Relaxed structures from a DFT study of these cases:
- O in place of one Mo atom 0.6 Å below the Si-terminated Mo3Si(110) surface
- O in place of one Mo atom 1.5 Å below the Si-terminated Mo3Si(110) surface
- O in place of one Mo atom 2.4 Å below the Si-terminated Mo3Si(110) surface
- O in place of one Mo atom 4.1 Å below the Si-terminated Mo3Si(110) surface

They can include metastable forms, forms that only their symmetry keeps from distorting, and reference structures, such as a clean host or a free molecule. Many lattices were held, and may come from another functional. Learned potentials proposed many of the starting structures, and made any amorphous part.

A slab (35 Mo, 1 O and 16 Si atoms), relaxed in rev-vdW-DF2 with the first 16 atoms held:
52
Lattice="8.4742 0 0 -2.8247 7.9895 0 0 0 23.9" pbc="T T F"
Si 0 0 5.5
Si 4.237 0 5.5
Si -1.412 3.995 5.5
Si 2.825 3.995 5.5
Mo 6.356 1.498 6.365
Mo 0.706 2.497 6.365
Mo 0.706 5.493 6.365
Mo 3.531 6.491 6.365
Mo 2.119 0 7.23
Mo 3.531 1.997 7.23
Mo 4.943 3.995 7.23
Mo -2.119 5.992 7.23
Mo 7.768 0.499 8.095
Mo -0.706 3.495 8.095
Mo 2.119 4.494 8.095
Mo 2.119 7.49 8.095
Si 1.412 2.007 8.932
Si 5.65 1.995 8.945
Si 0 5.994 8.924
Si 4.229 5.991 8.931
Mo 3.516 0.516 9.835
Mo 3.56 3.468 9.837
Mo 6.337 4.507 9.825
Mo -2.11 7.485 9.832
Mo 2.114 5.992 10.649
Mo 6.35 0.005 10.68
Mo 7.759 2 10.674
Mo 0.704 3.999 10.654
Mo 2.096 1.503 11.543
Mo 4.937 5.497 11.531
Mo -0.704 6.498 11.525
Mo 4.995 2.464 11.615
Si 4.237 0.037 12.412
Si 8.441 0.02 12.432
Si 2.807 3.977 12.38
Si 7.055 4.004 12.396
Mo 0.79 5.445 13.225
Mo 3.444 6.532 13.232
Mo 0.599 2.562 13.262
Mo 6.474 1.411 13.446
Mo 4.928 4.029 14.02
Mo 3.513 2.046 14.133
Mo -2.099 6.04 14.091
Mo -0.671 7.981 14.082
Mo -0.746 3.689 15.027
Mo 2.215 4.466 15.013
Mo 2.062 7.544 15.022
O 6.419 0.827 15.537
Si 1.318 2.1 15.601
Si 0.093 6.005 15.632
Si 4.218 5.976 15.571
Si 5.641 2.337 15.793

A slab (35 Mo, 1 O and 16 Si atoms), relaxed in rev-vdW-DF2 with the first 16 atoms held:
52
Lattice="8.4742 0 0 -2.8247 7.9895 0 0 0 23.9" pbc="T T F"
Si 0 0 5.5
Si 4.237 0 5.5
Si -1.412 3.995 5.5
Si 2.825 3.995 5.5
Mo 6.356 1.498 6.365
Mo 0.706 2.497 6.365
Mo 0.706 5.493 6.365
Mo 3.531 6.491 6.365
Mo 2.119 0 7.23
Mo 3.531 1.997 7.23
Mo 4.943 3.995 7.23
Mo -2.119 5.992 7.23
Mo 7.768 0.499 8.095
Mo -0.706 3.495 8.095
Mo 2.119 4.494 8.095
Mo 2.119 7.49 8.095
Si 1.412 2.002 8.931
Si 5.648 1.997 8.943
Si 0.005 5.989 8.932
Si 4.229 5.991 8.922
Mo 3.506 0.522 9.839
Mo 3.549 3.479 9.836
Mo 6.334 4.504 9.823
Mo -2.103 7.475 9.828
Mo 3.527 7.988 10.644
Mo -0.697 1.997 10.664
Mo 0.709 3.995 10.677
Mo 2.119 5.989 10.656
Mo 4.929 5.488 11.538
Mo -0.702 6.492 11.544
Mo 2.087 1.525 11.567
Mo 4.999 2.475 11.593
Si 4.226 0.005 12.374
Si -1.395 3.971 12.398
Si 2.818 3.989 12.421
Si 5.627 7.976 12.364
Mo 0.802 5.442 13.246
Mo 3.458 6.594 13.239
Mo 6.478 1.414 13.324
Mo 0.605 2.489 13.385
Mo 2.086 0.003 14.104
Mo 3.575 1.977 14.068
Mo 4.903 4.012 14.085
Mo -2.092 5.96 14.072
Mo -0.955 3.658 15
Mo 2.006 7.588 15.015
Mo 2.148 4.508 15.071
O 0.563 1.075 15.183
Si 5.673 1.992 15.639
Si 0.045 5.983 15.641
Si 4.139 6.059 15.58
Si 1.7 2.17 15.807

A slab (35 Mo, 1 O and 16 Si atoms), relaxed in rev-vdW-DF2 with the first 16 atoms held:
52
Lattice="8.4742 0 0 -2.8247 7.9895 0 0 0 23.9" pbc="T T F"
Si 0 0 5.5
Si 4.237 0 5.5
Si -1.412 3.995 5.5
Si 2.825 3.995 5.5
Mo 6.356 1.498 6.365
Mo 0.706 2.497 6.365
Mo 0.706 5.493 6.365
Mo 3.531 6.491 6.365
Mo 2.119 0 7.23
Mo 3.531 1.997 7.23
Mo 4.943 3.995 7.23
Mo -2.119 5.992 7.23
Mo 7.768 0.499 8.095
Mo -0.706 3.495 8.095
Mo 2.119 4.494 8.095
Mo 2.119 7.49 8.095
Si 1.411 2.002 8.927
Si 5.649 1.998 8.947
Si -0.001 5.991 8.928
Si 4.234 5.988 8.932
Mo 3.516 0.512 9.836
Mo 3.552 3.478 9.836
Mo 6.336 4.502 9.836
Mo -2.108 7.481 9.836
Mo 7.769 1.994 10.657
Mo 0.709 3.993 10.659
Mo 2.119 5.988 10.66
Mo 3.532 7.985 10.661
Mo 2.105 1.498 11.542
Mo -0.705 6.48 11.532
Mo 4.985 2.468 11.605
Mo 4.925 5.51 11.551
Si 4.238 0.002 12.412
Si 8.454 0.005 12.436
Si 2.831 3.996 12.401
Si 7.039 3.997 12.404
Mo 0.591 2.539 13.24
Mo 0.793 5.432 13.234
Mo 6.441 1.408 13.345
Mo 3.448 6.573 13.282
Mo 3.496 2.031 14.088
Mo 4.927 4.001 14.107
Mo -2.076 5.994 14.107
Mo -0.659 7.952 14.088
Mo -0.776 3.541 15.048
Mo 2.201 4.443 15.036
Mo 2.013 7.611 15.159
Si 1.327 2.056 15.584
Si 0.097 5.937 15.635
Si 4.179 5.993 15.595
Si 5.727 2.085 15.678
O 5.362 0.765 16.662

A slab (35 Mo, 1 O and 16 Si atoms), relaxed in rev-vdW-DF2 with the first 16 atoms held:
52
Lattice="8.4742 0 0 -2.8247 7.9895 0 0 0 23.9" pbc="T T F"
Si 0 0 5.5
Si 4.237 0 5.5
Si -1.412 3.995 5.5
Si 2.825 3.995 5.5
Mo 6.356 1.498 6.365
Mo 0.706 2.497 6.365
Mo 0.706 5.493 6.365
Mo 3.531 6.491 6.365
Mo 2.119 0 7.23
Mo 3.531 1.997 7.23
Mo 4.943 3.995 7.23
Mo -2.119 5.992 7.23
Mo 7.768 0.499 8.095
Mo -0.706 3.495 8.095
Mo 2.119 4.494 8.095
Mo 2.119 7.49 8.095
Si 1.404 2.003 8.928
Si 5.653 2 8.932
Si 0.002 5.986 8.934
Si 4.237 5.99 8.935
Mo 3.509 0.502 9.823
Mo 3.547 3.484 9.829
Mo 6.347 4.507 9.84
Mo -2.105 7.475 9.836
Mo 6.351 0.008 10.666
Mo 7.762 2.001 10.679
Mo 0.709 3.995 10.689
Mo 2.124 5.994 10.668
Mo 2.113 1.501 11.517
Mo 4.937 2.481 11.546
Mo 4.947 5.509 11.559
Mo -0.701 6.467 11.551
Si 4.202 0.006 12.423
Si 2.89 4.028 12.431
Si -2.809 7.978 12.443
Si 6.992 3.999 12.488
Mo 0.667 2.566 13.23
Mo 6.438 1.465 13.29
Mo 0.814 5.44 13.271
Mo 3.454 6.585 13.266
Mo 3.572 2.086 14.016
Mo 6.255 5.907 14.129
Mo -0.734 7.969 14.085
Mo 2.065 7.625 15.035
Mo 7.827 0.496 15.061
Mo -0.648 3.556 15.058
Mo 2.316 4.385 15.073
Si 1.343 1.981 15.623
Si 5.678 2.307 15.554
O 4.184 3.198 15.591
Si 0.071 5.981 15.613
Si 4.121 6.174 15.67

A slab (35 Mo, 1 O and 16 Si atoms), relaxed in rev-vdW-DF2 with the first 16 atoms held:
52
Lattice="8.4742 0 0 -2.8247 7.9895 0 0 0 23.9" pbc="T T F"
Si 0 0 5.5
Si 4.237 0 5.5
Si -1.412 3.995 5.5
Si 2.825 3.995 5.5
Mo 6.356 1.498 6.365
Mo 0.706 2.497 6.365
Mo 0.706 5.493 6.365
Mo 3.531 6.491 6.365
Mo 2.119 0 7.23
Mo 3.531 1.997 7.23
Mo 4.943 3.995 7.23
Mo -2.119 5.992 7.23
Mo 7.768 0.499 8.095
Mo -0.706 3.495 8.095
Mo 2.119 4.494 8.095
Mo 2.119 7.49 8.095
Si 1.409 2.002 8.936
Si 5.652 1.997 8.935
Si 0.007 5.986 8.927
Si 4.23 5.997 8.937
Mo 3.513 0.508 9.832
Mo 3.548 3.486 9.833
Mo 6.338 4.51 9.816
Mo -2.102 7.482 9.829
Mo 6.352 0.005 10.672
Mo 7.76 1.995 10.69
Mo 0.712 3.991 10.69
Mo 2.114 5.994 10.672
Mo 2.126 1.514 11.546
Mo 4.949 2.473 11.536
Mo 4.944 5.506 11.543
Mo -0.709 6.491 11.538
Si 8.471 0.003 12.433
Si 7.006 4.002 12.4
Si 4.215 0.028 12.451
Si 2.908 4.016 12.461
Mo 0.775 5.415 13.246
Mo 3.453 6.57 13.237
Mo 0.642 2.554 13.256
Mo 6.395 1.452 13.372
Mo 3.59 2.129 14.094
Mo 6.264 5.884 14.068
Mo -0.707 7.969 14.057
O 5.523 2.849 14.841
Mo -0.853 3.522 14.962
Mo 7.919 0.347 15.068
Mo 2.113 4.445 15.055
Mo 1.991 7.423 15.078
Si 1.404 1.991 15.605
Si -0.059 5.916 15.601
Si 4.13 5.968 15.602
Si 5.81 1.547 15.981

A slab (35 Mo, 1 O and 16 Si atoms), relaxed in rev-vdW-DF2 with the first 16 atoms held:
52
Lattice="8.4742 0 0 -2.8247 7.9895 0 0 0 23.9" pbc="T T F"
Si 0 0 5.5
Si 4.237 0 5.5
Si -1.412 3.995 5.5
Si 2.825 3.995 5.5
Mo 6.356 1.498 6.365
Mo 0.706 2.497 6.365
Mo 0.706 5.493 6.365
Mo 3.531 6.491 6.365
Mo 2.119 0 7.23
Mo 3.531 1.997 7.23
Mo 4.943 3.995 7.23
Mo -2.119 5.992 7.23
Mo 7.768 0.499 8.095
Mo -0.706 3.495 8.095
Mo 2.119 4.494 8.095
Mo 2.119 7.49 8.095
Si 1.408 2.001 8.927
Si 5.655 1.997 8.931
Si 0.003 5.989 8.935
Si 4.238 5.991 8.935
Mo 3.515 0.507 9.824
Mo 3.546 3.485 9.826
Mo 6.341 4.506 9.843
Mo -2.102 7.478 9.838
Mo 6.359 0.002 10.663
Mo -0.703 1.998 10.667
Mo 0.705 3.993 10.683
Mo 2.126 5.993 10.682
Mo 2.121 1.495 11.531
Mo 4.942 2.486 11.544
Mo -0.689 6.469 11.545
Mo 4.941 5.515 11.561
Si 4.232 0.022 12.418
Si 2.884 4.01 12.44
Si 6.98 3.991 12.469
Si -2.811 7.965 12.452
Mo 6.443 1.432 13.234
Mo 0.649 2.565 13.221
Mo 0.787 5.424 13.254
Mo 3.456 6.536 13.314
Mo -0.718 7.976 14.045
Mo 3.58 2.153 14.105
Mo 6.289 5.904 14.108
Mo -0.677 3.551 15.028
Mo 1.985 7.644 14.997
Mo 7.799 0.525 15.117
Mo 2.304 4.358 15.113
Si 1.4 1.974 15.599
Si 5.714 2.048 15.577
Si 0.048 5.981 15.609
Si 4.182 6.214 15.724
O 3.548 4.887 16.531

A slab (35 Mo, 1 O and 16 Si atoms), relaxed in rev-vdW-DF2 with the first 16 atoms held:
52
Lattice="8.4742 0 0 -2.8247 7.9895 0 0 0 23.9" pbc="T T F"
Si 0 0 5.5
Si 4.237 0 5.5
Si -1.412 3.995 5.5
Si 2.825 3.995 5.5
Mo 6.356 1.498 6.365
Mo 0.706 2.497 6.365
Mo 0.706 5.493 6.365
Mo 3.531 6.491 6.365
Mo 2.119 0 7.23
Mo 3.531 1.997 7.23
Mo 4.943 3.995 7.23
Mo -2.119 5.992 7.23
Mo 7.768 0.499 8.095
Mo -0.706 3.495 8.095
Mo 2.119 4.494 8.095
Mo 2.119 7.49 8.095
Si 1.41 2.018 8.934
Si 5.634 2.01 8.944
Si -0.004 5.989 8.929
Si 4.228 5.981 8.935
Mo 3.498 0.518 9.811
Mo 6.332 4.509 9.835
Mo -2.107 7.482 9.81
Mo 3.587 3.459 9.897
Mo 6.336 0.017 10.633
Mo 7.743 2.009 10.661
Mo 0.686 4.013 10.663
Mo 2.104 6.002 10.652
Mo 2.085 1.529 11.53
Mo 4.924 5.532 11.545
Mo -0.74 6.502 11.549
Mo 5.019 2.432 11.654
Si 4.141 0.02 12.342
Si -0.022 0.078 12.371
Si 2.811 4.038 12.364
Si 7.023 3.972 12.423
Mo 0.608 2.586 13.271
Mo 0.767 5.455 13.258
Mo 3.409 6.652 13.255
O 6.234 0.707 13.904
Mo 2.103 0.035 14.093
Mo 3.387 2.094 14.071
Mo 4.856 4.076 14.051
Mo 6.333 6.028 14.092
Mo 7.933 0.392 14.96
Mo -0.771 3.593 15.019
Mo 2.159 4.485 15.089
Mo 1.978 7.532 15.069
Si 5.739 1.936 15.173
Si 0.014 5.959 15.636
Si 1.291 2.047 15.681
Si 4.145 6.047 15.655

A slab (35 Mo, 1 O and 16 Si atoms), relaxed in rev-vdW-DF2 with the first 16 atoms held:
52
Lattice="8.4742 0 0 -2.8247 7.9895 0 0 0 23.9" pbc="T T F"
Si 0 0 5.5
Si 4.237 0 5.5
Si -1.412 3.995 5.5
Si 2.825 3.995 5.5
Mo 6.356 1.498 6.365
Mo 0.706 2.497 6.365
Mo 0.706 5.493 6.365
Mo 3.531 6.491 6.365
Mo 2.119 0 7.23
Mo 3.531 1.997 7.23
Mo 4.943 3.995 7.23
Mo -2.119 5.992 7.23
Mo 7.768 0.499 8.095
Mo -0.706 3.495 8.095
Mo 2.119 4.494 8.095
Mo 2.119 7.49 8.095
Si 1.413 2.008 8.932
Si 5.635 2.005 8.936
Si -0.013 5.989 8.932
Si 4.227 5.977 8.931
Mo 3.496 0.505 9.828
Mo 6.316 4.497 9.841
Mo -2.117 7.475 9.821
Mo 3.562 3.463 9.891
Mo 6.365 0.006 10.616
Mo -0.686 2.025 10.634
Mo 2.1 6.01 10.648
Mo 0.696 4.016 10.665
Mo 2.103 1.508 11.565
Mo 5.042 2.485 11.625
Mo 4.898 5.513 11.566
Mo -0.783 6.466 11.558
Si 8.429 0.067 12.428
Si 2.79 4.023 12.398
Si 7.012 3.957 12.428
Si 1.184 7.923 12.445
O 5.623 0.636 12.478
Mo 0.56 2.542 13.27
Mo 0.73 5.433 13.281
Mo 3.399 6.633 13.274
Mo 2.06 0.005 14.147
Mo 3.374 2.076 14.135
Mo 4.827 4.049 14.103
Mo 6.297 5.998 14.095
Mo 7.838 0.446 14.943
Mo -0.856 3.554 15.017
Si 5.744 1.839 15.098
Mo 2.156 4.449 15.082
Mo 1.915 7.469 15.163
Si 4.096 6.103 15.646
Si 1.23 2.052 15.683
Si -0.026 5.912 15.663

A slab (35 Mo, 1 O and 16 Si atoms), relaxed in rev-vdW-DF2 with the first 16 atoms held:
52
Lattice="8.4742 0 0 -2.8247 7.9895 0 0 0 23.9" pbc="T T F"
Si 0 0 5.5
Si 4.237 0 5.5
Si -1.412 3.995 5.5
Si 2.825 3.995 5.5
Mo 6.356 1.498 6.365
Mo 0.706 2.497 6.365
Mo 0.706 5.493 6.365
Mo 3.531 6.491 6.365
Mo 2.119 0 7.23
Mo 3.531 1.997 7.23
Mo 4.943 3.995 7.23
Mo -2.119 5.992 7.23
Mo 7.768 0.499 8.095
Mo -0.706 3.495 8.095
Mo 2.119 4.494 8.095
Mo 2.119 7.49 8.095
Si 1.428 2.028 8.92
Si 5.645 2.026 8.903
Si 0.002 5.994 8.926
Si 4.206 5.97 8.918
Mo 3.492 0.563 9.827
Mo 6.289 4.505 9.805
Mo -2.102 7.486 9.801
Mo 3.598 3.431 9.909
Mo 6.358 0.004 10.638
Mo -0.685 2.017 10.618
Mo 0.678 4.018 10.652
Mo 2.102 6 10.657
Mo 2.003 1.527 11.533
Mo 4.867 5.496 11.515
Mo -0.765 6.487 11.532
O 4.833 1.173 11.589
Si 6.907 3.977 12.338
Si 8.38 0.016 12.39
Si 2.824 3.94 12.381
Si 1.227 7.879 12.522
Mo 6.29 1.571 13.109
Mo 0.519 2.588 13.244
Mo 0.69 5.384 13.243
Mo 3.362 6.555 13.241
Mo 1.991 0.045 14.079
Mo 4.829 4.042 14.111
Mo 6.267 6.013 14.082
Mo 3.369 2.079 14.233
Mo 7.652 0.513 14.971
Mo -0.886 3.556 15.047
Mo 1.945 7.56 15.024
Mo 2.083 4.487 15.071
Si 5.606 1.974 15.55
Si 1.181 2.059 15.636
Si -0.045 5.98 15.603
Si 4.086 6.069 15.619

A slab (35 Mo, 1 O and 16 Si atoms), relaxed in rev-vdW-DF2 with the first 16 atoms held:
52
Lattice="8.4742 0 0 -2.8247 7.9895 0 0 0 23.9" pbc="T T F"
Si 0 0 5.5
Si 4.237 0 5.5
Si -1.412 3.995 5.5
Si 2.825 3.995 5.5
Mo 6.356 1.498 6.365
Mo 0.706 2.497 6.365
Mo 0.706 5.493 6.365
Mo 3.531 6.491 6.365
Mo 2.119 0 7.23
Mo 3.531 1.997 7.23
Mo 4.943 3.995 7.23
Mo -2.119 5.992 7.23
Mo 7.768 0.499 8.095
Mo -0.706 3.495 8.095
Mo 2.119 4.494 8.095
Mo 2.119 7.49 8.095
Si 1.413 2.045 8.922
Si -0.009 5.979 8.921
Si 4.2 5.965 8.923
Si 5.616 2.009 8.99
Mo 3.453 0.52 9.755
Mo 6.289 4.525 9.807
Mo -2.114 7.492 9.806
Mo 3.591 3.443 9.93
Mo -0.709 2.007 10.634
Mo 2.076 6.041 10.648
Mo 3.589 7.97 10.62
Mo 0.664 4.032 10.651
Mo 2.076 1.565 11.499
Mo 4.883 5.496 11.537
Mo -0.766 6.511 11.536
O 4.308 1.628 12.23
Si 8.407 0.068 12.399
Si 6.938 4.005 12.36
Si 2.793 4.079 12.389
Si 1.315 7.857 12.394
Mo 6.273 1.609 13.099
Mo 0.566 2.606 13.216
Mo 3.382 6.62 13.235
Mo 0.7 5.427 13.256
Mo 2.049 0.067 14.101
Mo 3.466 2.089 14.118
Mo 6.286 6.067 14.081
Mo 4.85 4.116 14.166
Mo 7.693 0.554 14.949
Mo -0.857 3.602 15.032
Mo 1.967 7.595 15.037
Mo 2.105 4.5 15.066
Si 5.644 2.008 15.55
Si 1.235 2.1 15.61
Si -0.024 6.007 15.62
Si 4.093 6.137 15.621
